Relaxed point defects in Ga2GeO5 (Pnnm)

Each is one defect in a periodic cell, named by the atoms that it adds and removes. Nearby atoms may have rearranged, and its site needn't be the most stable one. Unless it was free, the lattice is the bulk crystal's, which may come from another functional.

One interstitial F atom (FGa16Ge8O40, charge +3), loosely relaxed in r2SCAN:
65
Lattice="8.1202 0 5.8425 -8.1202 0 5.8425 0 -8.2859 5.8425" pbc="T T T"
O -0.554 -1.257 2.863
Ga -0.008 -0.189 4.326
O -2.276 -2.994 4.403
O 1.812 -1.111 4.45
O -0.795 -4.956 5.6
O 0.609 -7.186 5.84
Ga -1.05 -3.016 5.828
Ge 1.985 -2.165 5.835
Ga 1.036 -5.343 5.884
O -4.677 -3.076 5.904
O 3.507 -3.017 5.872
O -0.483 -1.08 5.901
Ge -6.164 -2.102 5.995
O 0.777 -3.348 6.188
Ga -0.027 -8.284 7.27
O -1.764 -7.164 7.276
O 2.252 -5.308 7.333
Ga 4.034 -4.222 7.35
Ga -3.83 -4.09 7.328
O 5.908 -3.298 7.336
F 1.995 -1.11 7.327
O -6.261 -0.952 7.321
O -2.118 -3.191 7.362
O -3.237 -0.786 8.446
O 4.889 -0.852 8.451
Ga -2.97 -7.212 8.719
O -3.698 -5.394 8.726
O -4.644 -3.004 8.728
Ge 6.035 -2.17 8.691
O 0.541 -7.187 8.849
Ga 5.099 -7.137 8.778
Ge 2.06 -6.251 8.815
O 4.639 -5.319 8.783
O 3.491 -3.038 8.789
Ge -2.091 -2.079 8.754
O -0.554 -1.195 8.759
Ga -5.098 -1.142 8.769
Ge -5.976 -6.319 8.956
Ga 3.11 -1.234 9.005
O 3.247 -7.512 9.082
O -4.823 -7.607 9.206
O -1.851 -7.393 10.244
O 6.26 -7.364 10.228
O 2.155 -5.088 10.162
O -6.029 -5.046 10.167
Ga 4.057 -4.173 10.214
Ga -4.118 -4.132 10.173
O -2.319 -3.063 10.196
O 1.752 -1.252 10.299
Ga 0.018 -0.082 10.288
O -0.881 -4.979 11.303
Ga 0.931 -5.085 11.513
Ge 6.155 -6.26 11.605
Ge -2.094 -6.231 11.556
O -3.595 -5.334 11.624
O 4.647 -5.308 11.682
Ga -1.155 -2.979 11.687
O -0.628 -1.181 11.704
O 0.889 -7.087 11.855
O 0.729 -3.356 12.129
O 2.26 -6.999 12.3
O 2.225 -5.72 13.015
O -1.802 -7.079 13.09
Ga -0.263 -8.199 13.214
O 0.619 -7.24 14.646

One interstitial F atom (FGa16Ge8O40, atomic moments summing to 0.8 μB), loosely relaxed in r2SCAN:
65
Lattice="8.1202 0 5.8425 -8.1202 0 5.8425 0 -8.2859 5.8425" pbc="T T T"
Ga -0.018 -0.024 1.444
O -0.59 -1.209 2.906
O -3.213 -0.802 3.281
O 1.797 -1.026 4.292
Ga 0.016 -0.107 4.35
O -2.119 -3.219 4.39
O 0.872 -3.315 5.593
Ga 1.097 -5.283 5.789
O 3.527 -3.137 5.779
O -4.611 -3.017 5.827
Ge -6.095 -2.042 5.829
Ge 2.087 -2.002 5.816
O 0.579 -7.134 5.896
Ge -1.959 -6.233 5.922
Ga -0.984 -2.997 5.878
O -0.569 -1.118 5.877
O -0.768 -4.95 6.084
O -1.889 -7.353 7.29
O 2.205 -5.106 7.314
Ga -4.035 -4.15 7.331
Ga 4.078 -4.167 7.313
O 5.868 -3.054 7.322
O -2.226 -3.047 7.324
O -6.324 -1.126 7.305
Ga -0.191 -0.086 7.428
F 1.56 -1.683 7.844
O 3.263 -7.473 8.55
O 0.545 -7.136 8.727
Ge 2.06 -6.209 8.693
O -3.456 -5.342 8.737
O 4.726 -5.295 8.735
Ga -5.114 -1.162 8.739
Ga -2.991 -7.171 8.793
Ga 5.124 -7.14 8.795
O -4.577 -3.015 8.763
O 3.644 -2.988 8.79
Ge 6.01 -2.145 8.829
Ge -2.146 -2.16 8.851
O -0.648 -1.182 8.89
Ga 3.066 -1.181 8.901
O -3.266 -0.81 8.95
O -5.863 -5.357 10.121
O 2.309 -5.193 10.131
O -1.743 -7.189 10.244
Ga -4.125 -4.283 10.172
Ga 4.134 -4.197 10.19
O -2.173 -3.261 10.219
O 6.274 -7.205 10.295
O 1.935 -0.893 10.347
O 0.695 -7.018 11.389
O 0.803 -3.277 11.413
Ga 1.133 -5.138 11.604
Ge -1.946 -6.231 11.709
O -3.495 -5.4 11.695
O 4.637 -5.314 11.709
Ga -1.072 -2.99 11.704
O -0.619 -1.147 11.712
O -0.751 -4.956 11.916
O 1.419 -7.717 12.459
O -1.84 -7.317 13.122
O 2.17 -5.099 13.158
O 3.241 -7.571 14.323
Ge 2.008 -6.308 14.456
O 0.45 -7.117 14.718
Ga -0.031 -8.264 16.174

One interstitial F atom (FGa16Ge8O40, charge +2, atomic moments summing to 0.9 μB), loosely relaxed in r2SCAN:
65
Lattice="8.1202 0 5.8425 -8.1202 0 5.8425 0 -8.2859 5.8425" pbc="T T T"
Ga -0.025 -0.044 1.44
O -0.563 -1.251 2.927
O -3.162 -0.781 3.368
Ga -0.088 -0.085 4.332
O -2.159 -3.241 4.395
O 1.898 -0.934 4.443
O 0.758 -3.417 5.438
Ge 1.973 -2.203 5.641
Ga 1.072 -5.358 5.803
O 3.49 -3.068 5.79
O -4.65 -3.028 5.832
Ge -6.108 -2.015 5.821
O 0.589 -7.173 5.87
Ge -1.966 -6.244 5.947
Ga -1.067 -3.068 5.898
O -0.47 -1.149 5.886
O -0.779 -4.976 6.22
O -1.877 -7.39 7.299
O 2.172 -5.076 7.315
Ga -4.05 -4.142 7.34
Ga 4.051 -4.144 7.339
O -2.288 -3.004 7.33
O 5.831 -3.045 7.327
F 1.865 -1.575 7.339
O -6.332 -1.138 7.324
Ga -0.328 -0.13 7.441
O 3.256 -7.475 8.521
Ge 2.062 -6.198 8.688
O 4.681 -5.289 8.747
Ga -2.964 -7.161 8.798
O 0.566 -7.175 8.755
Ga 5.107 -7.121 8.84
O -3.478 -5.355 8.753
O -4.546 -2.986 8.797
O 3.609 -2.958 8.793
Ge 6.012 -2.155 8.841
Ga -5.102 -1.129 8.755
Ge -2.186 -2.174 8.888
O -0.613 -1.271 8.876
Ga 3.135 -1.153 8.928
O -3.248 -0.782 9.065
O 2.313 -5.198 10.138
O -5.846 -5.379 10.159
Ga -4.079 -4.267 10.189
Ga 4.115 -4.194 10.208
O -2.193 -3.297 10.245
O -1.708 -7.158 10.285
O 6.346 -7.144 10.274
O 1.898 -0.926 10.276
Ga -0.044 0.001 10.309
O 0.8 -6.993 11.384
O 0.774 -3.236 11.383
Ga 1.176 -5.028 11.621
Ge -1.965 -6.191 11.745
O -3.499 -5.343 11.721
O 4.634 -5.318 11.726
Ga -1.092 -2.978 11.724
O -0.636 -1.147 11.706
O -0.707 -4.988 11.981
O 1.392 -7.59 12.405
O -1.889 -7.332 13.123
O 2.184 -5.087 13.186
O 3.259 -7.589 14.272
Ge 2.06 -6.297 14.491
O 0.516 -7.213 14.604
